Relaxed point defects in TiSi (Pnma)

Each is one defect in a periodic cell, named by the atoms that it adds and removes. Nearby atoms may have rearranged, and its site needn't be the most stable one. Unless it was free, the lattice is the bulk crystal's, which may come from another functional.

One interstitial C atom (CSi32Ti32), relaxed in r2SCAN with the lattice free:
65
Lattice="-0.0002 0 9.9763 6.4846 7.3259 4.988 -6.4846 7.3259 -4.988" pbc="T T T"
Ti -4.384 6.394 -1.878
Ti -1.193 10.082 -0.756
Ti -1.125 2.756 -0.658
Si -2.955 4.572 -0.743
Ti -1.129 6.396 -0.664
Si -2.971 8.197 -0.704
Ti -5.322 8.265 0.618
Si -3.525 6.393 0.708
Si -3.502 10.082 0.679
Si -0.32 10.082 1.722
Si -0.275 2.756 1.757
Ti -2.093 4.573 1.83
Si -0.283 6.413 1.754
Ti -2.104 8.235 1.827
Ti -2.104 11.929 1.827
Si -0.283 13.751 1.754
Ti 2.207 2.756 3.078
Ti -4.373 6.416 3.11
Ti 2.101 6.445 3.11
Ti 2.089 10.082 3.108
Si 0.319 0.935 3.19
Si 0.319 4.578 3.19
Si 0.261 8.259 3.186
Si 0.261 11.905 3.186
Si -2.955 4.567 4.238
Si -2.947 8.212 4.244
Si 3.53 8.267 4.245
Ti -1.123 2.756 4.326
Si 3.514 4.641 4.284
Ti -1.132 6.392 4.326
Ti 5.355 6.442 4.324
Ti -1.16 10.082 4.35
Ti 1.163 4.574 5.606
Ti -5.328 8.249 5.615
Ti 1.127 8.246 5.603
Si -3.548 10.082 5.64
Ti 1.127 11.919 5.603
Si -3.564 6.366 5.665
Si 2.959 6.445 5.696
Si 2.944 10.082 5.694
Si -0.27 2.756 6.741
Si -0.234 6.37 6.736
Si -0.242 10.082 6.715
Si -0.234 13.794 6.736
Ti -2.097 4.583 6.819
Ti -2.108 8.079 6.829
Ti 4.392 8.265 6.818
Ti -2.108 12.085 6.829
C -2.138 10.082 6.95
Ti 2.147 2.756 8.093
Ti 2.112 6.422 8.098
Ti 2.076 10.082 8.105
Si 0.313 0.944 8.19
Si 0.313 4.568 8.19
Si 0.298 8.216 8.18
Si 0.298 11.948 8.18
Si 3.538 4.627 9.232
Si 3.53 8.272 9.226
Ti 5.352 6.447 9.314
Ti 1.156 4.589 10.603
Ti 1.119 8.265 10.594
Ti 1.119 11.899 10.594
Si 2.92 6.473 10.653
Si 2.95 10.082 10.676
Ti 4.388 8.255 11.807
